Relaxed structures from a DFT study of H2S adsorbed on bare monoclinic ZrO2(-111)

They can include metastable forms and reference structures, such as a clean host or a free molecule. Learned potentials proposed many of the starting structures, and made any amorphous part.

A slab (H2O72SZr36), relaxed in r2SCAN+rVV10 with the first 36 atoms held:
111
Lattice="11.9703 0 0 -4.9808 11.1149 0 0 0 26" pbc="T T F"
O 8.003 3.232 5
O 2.352 6.937 5
O -3.298 10.642 5
O 10.682 0.442 5.446
O 5.032 4.147 5.446
O -0.619 7.852 5.446
O 4.436 0.532 5.537
O -1.214 4.237 5.537
O 5.106 7.942 5.537
O 8.232 0.659 5.926
Zr 9.528 2.347 5.899
O 2.582 4.364 5.926
Zr 3.877 6.052 5.899
O -3.069 8.069 5.926
Zr -1.773 9.757 5.899
O 1.8 2.027 6.142
O 8.12 5.732 6.142
O 2.47 9.437 6.142
Zr 3.832 2.599 6.155
Zr -1.819 6.304 6.155
Zr 4.501 10.009 6.155
Zr 6.307 0.128 6.431
Zr 0.589 0.353 6.428
Zr 0.657 3.833 6.431
Zr 6.909 4.058 6.428
Zr 6.976 7.538 6.431
Zr 1.258 7.763 6.428
O 5.876 2.143 6.948
O 0.226 5.848 6.948
O 6.546 9.553 6.948
O -0.562 2.257 7.149
O 5.758 5.962 7.149
O 0.108 9.667 7.149
O 8.593 3.098 7.498
O 2.943 6.803 7.498
O -2.708 10.508 7.498
O 3.774 2.963 8.141
O -1.876 6.659 8.139
O 4.45 10.372 8.136
O 6.691 0.216 8.51
O 1.048 3.92 8.513
O 7.365 7.625 8.51
O 0.243 0.304 8.74
O 6.562 4.011 8.737
O 0.908 7.71 8.739
Zr -0.106 5.77 9.049
Zr 6.213 9.478 9.049
Zr 5.53 2.077 9.063
O 4.247 0.471 9.198
O -1.399 4.178 9.197
O 4.917 7.886 9.186
Zr -0.272 2.295 9.29
Zr 6.039 5.997 9.286
Zr 0.392 9.704 9.285
Zr 8.62 3.607 9.513
Zr 2.966 7.318 9.511
Zr -2.683 11.019 9.52
O 9.746 1.722 9.609
O 4.093 5.434 9.617
O -1.563 9.13 9.605
Zr 8.45 0.126 9.749
Zr 2.816 3.824 9.78
Zr -2.85 7.538 9.756
O 1.779 1.894 10.081
O 8.095 5.596 10.075
O 2.445 9.308 10.058
O 7.306 1.979 10.284
O 1.648 5.679 10.299
O -4.006 9.386 10.299
O 4.556 2.933 10.681
O -1.091 6.641 10.672
O 5.232 10.341 10.673
O -0.247 2.817 11.311
O 6.08 6.553 11.302
O 0.413 10.213 11.306
O 3.246 7.372 11.644
O 8.918 3.648 11.653
O -2.4 11.049 11.658
O 8.112 0.052 11.85
O 2.474 3.761 11.894
O -3.192 7.461 11.861
Zr 7.756 5.539 12.347
Zr 1.433 1.842 12.379
Zr 7.681 2.065 12.356
Zr 2.019 5.789 12.371
Zr 2.097 9.261 12.369
Zr -3.62 9.476 12.379
O 0.215 0.168 12.649
O 6.544 3.875 12.555
Zr 4.5 3.3 12.731
Zr -1.151 7.008 12.655
O 0.88 7.587 12.651
Zr 5.178 10.715 12.652
O 5.762 1.535 12.868
Zr -1.187 3.554 12.91
O 0.099 5.25 12.909
Zr 5.107 7.272 12.885
O 6.437 8.941 12.926
Zr -0.518 10.966 12.907
O 9.553 1.66 13.263
O 3.868 5.443 13.273
O -1.752 9.071 13.275
O 3.301 1.727 13.373
O -2.361 5.46 13.363
O 3.976 9.166 13.355
O 0.333 2.659 13.809
O 6.596 6.291 13.821
O 1.006 10.077 13.803
H 5.962 4.941 14.859
S 5.474 3.755 15.384
H 4.42 4.349 15.967

A slab (H2O72SZr36), relaxed in r2SCAN+rVV10 with the first 36 atoms held:
111
Lattice="11.9703 0 0 -4.9808 11.1149 0 0 0 26" pbc="T T F"
O 8.003 3.232 5
O 2.352 6.937 5
O -3.298 10.642 5
O 10.682 0.442 5.446
O 5.032 4.147 5.446
O -0.619 7.852 5.446
O 4.436 0.532 5.537
O -1.214 4.237 5.537
O 5.106 7.942 5.537
O 8.232 0.659 5.926
Zr 9.528 2.347 5.899
O 2.582 4.364 5.926
Zr 3.877 6.052 5.899
O -3.069 8.069 5.926
Zr -1.773 9.757 5.899
O 1.8 2.027 6.142
O 8.12 5.732 6.142
O 2.47 9.437 6.142
Zr 3.832 2.599 6.155
Zr -1.819 6.304 6.155
Zr 4.501 10.009 6.155
Zr 6.307 0.128 6.431
Zr 0.589 0.353 6.428
Zr 0.657 3.833 6.431
Zr 6.909 4.058 6.428
Zr 6.976 7.538 6.431
Zr 1.258 7.763 6.428
O 5.876 2.143 6.948
O 0.226 5.848 6.948
O 6.546 9.553 6.948
O -0.562 2.257 7.149
O 5.758 5.962 7.149
O 0.108 9.667 7.149
O 8.593 3.098 7.498
O 2.943 6.803 7.498
O -2.708 10.508 7.498
O 3.774 2.963 8.141
O -1.876 6.659 8.139
O 4.45 10.371 8.136
O 6.691 0.216 8.51
O 1.048 3.92 8.513
O 7.365 7.625 8.51
O 0.244 0.304 8.74
O 6.562 4.011 8.737
O 0.908 7.71 8.738
Zr -0.106 5.77 9.049
Zr 6.213 9.478 9.049
Zr 5.53 2.077 9.062
O 4.247 0.471 9.198
O -1.399 4.178 9.196
O 4.917 7.886 9.186
Zr -0.272 2.295 9.29
Zr 6.039 5.997 9.286
Zr 0.392 9.704 9.285
Zr 8.62 3.607 9.513
Zr 2.966 7.318 9.511
Zr -2.683 11.019 9.52
O 9.747 1.721 9.609
O 4.093 5.434 9.617
O -1.563 9.13 9.605
Zr 8.45 0.126 9.748
Zr 2.816 3.824 9.779
Zr -2.85 7.538 9.755
O 1.779 1.894 10.081
O 8.094 5.596 10.075
O 2.445 9.308 10.057
O 7.306 1.978 10.284
O 1.648 5.679 10.3
O -4.006 9.386 10.299
O 4.557 2.934 10.681
O -1.091 6.641 10.672
O 5.232 10.341 10.673
O -0.246 2.818 11.31
O 6.08 6.553 11.302
O 0.413 10.212 11.306
O 3.246 7.372 11.643
O 8.919 3.648 11.652
O -2.4 11.049 11.658
O 8.112 0.052 11.849
O 2.475 3.761 11.895
O -3.192 7.461 11.861
Zr 7.756 5.539 12.346
Zr 1.433 1.842 12.379
Zr 7.681 2.065 12.356
Zr 2.019 5.789 12.371
Zr 2.096 9.261 12.368
Zr -3.62 9.475 12.378
O 0.215 0.168 12.647
O 6.544 3.875 12.554
Zr 4.5 3.299 12.73
Zr -1.151 7.008 12.654
O 0.88 7.587 12.65
Zr 5.178 10.715 12.652
O 5.762 1.534 12.866
Zr -1.187 3.554 12.909
O 0.099 5.25 12.91
Zr 5.106 7.272 12.884
O 6.438 8.941 12.927
Zr -0.519 10.965 12.907
O 9.553 1.659 13.263
O 3.868 5.445 13.273
O -1.752 9.07 13.274
O 3.302 1.727 13.373
O -2.361 5.46 13.363
O 3.976 9.165 13.354
O 0.332 2.658 13.809
O 6.597 6.291 13.821
O 1.006 10.077 13.803
H 5.963 4.944 14.855
S 5.481 3.751 15.376
H 4.426 4.329 15.973

A slab (H2O72SZr36), relaxed in r2SCAN+rVV10 with the first 36 atoms held:
111
Lattice="11.9703 0 0 -4.9808 11.1149 0 0 0 26" pbc="T T F"
O 8.003 3.232 5
O 2.352 6.937 5
O -3.298 10.642 5
O 10.682 0.442 5.446
O 5.032 4.147 5.446
O -0.619 7.852 5.446
O 4.436 0.532 5.537
O -1.214 4.237 5.537
O 5.106 7.942 5.537
O 8.232 0.659 5.926
Zr 9.528 2.347 5.899
O 2.582 4.364 5.926
Zr 3.877 6.052 5.899
O -3.069 8.069 5.926
Zr -1.773 9.757 5.899
O 1.8 2.027 6.142
O 8.12 5.732 6.142
O 2.47 9.437 6.142
Zr 3.832 2.599 6.155
Zr -1.819 6.304 6.155
Zr 4.501 10.009 6.155
Zr 6.307 0.128 6.431
Zr 0.589 0.353 6.428
Zr 0.657 3.833 6.431
Zr 6.909 4.058 6.428
Zr 6.976 7.538 6.431
Zr 1.258 7.763 6.428
O 5.876 2.143 6.948
O 0.226 5.848 6.948
O 6.546 9.553 6.948
O -0.562 2.257 7.149
O 5.758 5.962 7.149
O 0.108 9.667 7.149
O 8.593 3.098 7.498
O 2.943 6.803 7.498
O -2.708 10.508 7.498
O 3.769 2.963 8.141
O -1.882 6.653 8.129
O 4.444 10.36 8.143
O 6.697 0.211 8.515
O 1.041 3.897 8.512
O 7.358 7.63 8.506
O 0.251 0.309 8.734
O 6.56 4.007 8.735
O 0.912 7.72 8.736
Zr 5.533 2.075 9.049
Zr -0.088 5.77 9.055
Zr 6.203 9.472 9.052
O 4.254 0.472 9.198
O -1.386 4.17 9.25
O 4.915 7.885 9.221
Zr -0.284 2.286 9.294
Zr 6.048 6.003 9.289
Zr 0.4 9.7 9.294
Zr 8.612 3.604 9.504
Zr 2.952 7.289 9.542
Zr -2.675 11.006 9.492
O 9.728 1.719 9.574
O 4.106 5.428 9.61
O -1.561 9.142 9.594
Zr -2.853 7.538 9.742
Zr 8.45 0.123 9.763
Zr 2.795 3.866 9.776
O 1.79 1.889 10.093
O 8.104 5.593 10.061
O 2.458 9.289 10.088
O 7.297 1.98 10.302
O 1.653 5.679 10.266
O -4.001 9.396 10.296
O -1.102 6.677 10.624
O 4.556 2.94 10.667
O 5.261 10.382 10.675
O 6.103 6.556 11.298
O 0.428 10.218 11.315
O -0.28 2.656 11.358
O 8.936 3.631 11.64
O -2.398 11.066 11.64
O 3.236 7.326 11.71
O 8.127 0.048 11.865
O 2.44 3.746 11.885
O -3.172 7.467 11.852
Zr 1.527 1.771 12.277
Zr 7.687 2.05 12.382
Zr 7.745 5.563 12.373
Zr 2.115 9.221 12.379
Zr -3.607 9.478 12.379
Zr 2.049 5.752 12.542
Zr 4.537 3.302 12.646
O 6.577 3.864 12.614
O 0.025 5.173 12.642
Zr -1.136 6.989 12.603
O 0.849 7.568 12.605
Zr 5.2 10.717 12.659
O 0.262 0.202 12.753
Zr -1.265 3.584 12.831
O 5.788 1.53 12.93
Zr 5.14 7.255 12.904
O 6.448 8.966 12.874
Zr -0.491 10.939 12.93
O 4.108 5.306 13.112
O 9.572 1.683 13.284
O -1.742 9.092 13.259
O 4.005 9.173 13.344
O 3.309 1.727 13.353
O -2.348 5.438 13.359
O 6.688 6.389 13.801
O 1.022 10.048 13.813
O 0.411 2.747 13.907
H 0.939 3.395 14.416
S 2.025 5.52 15.098
H 0.754 5.851 15.397

A slab (H2O72SZr36), relaxed in r2SCAN+rVV10 with the first 36 atoms held:
111
Lattice="11.9703 0 0 -4.9808 11.1149 0 0 0 26" pbc="T T F"
O 8.003 3.232 5
O 2.352 6.937 5
O -3.298 10.642 5
O 10.682 0.442 5.446
O 5.032 4.147 5.446
O -0.619 7.852 5.446
O 4.436 0.532 5.537
O -1.214 4.237 5.537
O 5.106 7.942 5.537
O 8.232 0.659 5.926
Zr 9.528 2.347 5.899
O 2.582 4.364 5.926
Zr 3.877 6.052 5.899
O -3.069 8.069 5.926
Zr -1.773 9.757 5.899
O 1.8 2.027 6.142
O 8.12 5.732 6.142
O 2.47 9.437 6.142
Zr 3.832 2.599 6.155
Zr -1.819 6.304 6.155
Zr 4.501 10.009 6.155
Zr 6.307 0.128 6.431
Zr 0.589 0.353 6.428
Zr 0.657 3.833 6.431
Zr 6.909 4.058 6.428
Zr 6.976 7.538 6.431
Zr 1.258 7.763 6.428
O 5.876 2.143 6.948
O 0.226 5.848 6.948
O 6.546 9.553 6.948
O -0.562 2.257 7.149
O 5.758 5.962 7.149
O 0.108 9.667 7.149
O 8.593 3.098 7.498
O 2.943 6.803 7.498
O -2.708 10.508 7.498
O 3.772 2.949 8.138
O -1.879 6.667 8.142
O 4.445 10.381 8.128
O 6.691 0.219 8.509
O 1.046 3.913 8.514
O 7.366 7.616 8.51
O 0.243 0.313 8.736
O 6.565 4.011 8.732
O 0.913 7.718 8.74
Zr 5.539 2.064 9.048
Zr -0.114 5.783 9.045
Zr 6.227 9.475 9.055
O 4.25 0.47 9.215
O -1.397 4.176 9.2
O 4.923 7.881 9.191
Zr -0.281 2.293 9.298
Zr 6.047 6 9.286
Zr 0.395 9.71 9.303
Zr 8.614 3.617 9.505
Zr 2.97 7.322 9.516
Zr -2.692 10.978 9.511
O 9.749 1.731 9.625
O 4.087 5.429 9.592
O -1.55 9.128 9.602
Zr 8.449 0.127 9.745
Zr 2.807 3.849 9.746
Zr -2.865 7.556 9.785
O 1.791 1.871 10.09
O 8.102 5.601 10.08
O 2.448 9.31 10.074
O 7.302 1.989 10.297
O 1.648 5.687 10.293
O -3.996 9.393 10.28
O 5.189 10.327 10.631
O 4.579 2.961 10.658
O -1.089 6.641 10.668
O -0.204 2.854 11.335
O 6.055 6.493 11.304
O 0.436 10.238 11.328
O 8.942 3.647 11.643
O 3.267 7.343 11.647
O -2.373 11.049 11.671
O 2.463 3.744 11.843
O 8.137 0.068 11.866
O -3.197 7.484 11.89
Zr 1.546 1.76 12.268
O 0.159 0.243 12.406
Zr 7.689 2.067 12.378
Zr 7.747 5.585 12.38
Zr 2.045 5.755 12.373
Zr 2.109 9.25 12.383
Zr -3.583 9.504 12.524
Zr 4.543 3.331 12.635
O 6.575 3.887 12.642
Zr -1.11 7 12.643
Zr 5.187 10.707 12.602
O 0.924 7.551 12.66
Zr -1.26 3.582 12.84
O 6.402 8.963 12.769
O 5.797 1.549 12.922
O 0.138 5.183 12.923
Zr 5.128 7.29 12.891
Zr -0.506 10.949 12.954
O -1.568 8.984 13.153
O 9.586 1.72 13.283
O 3.358 1.791 13.298
O -2.331 5.431 13.343
O 3.912 5.358 13.261
O 3.979 9.159 13.357
O 6.659 6.409 13.801
O 1.04 10.076 13.825
O 0.374 2.621 13.904
H 0.315 1.989 14.632
S -3.519 10.657 14.86
H -2.577 9.986 15.546
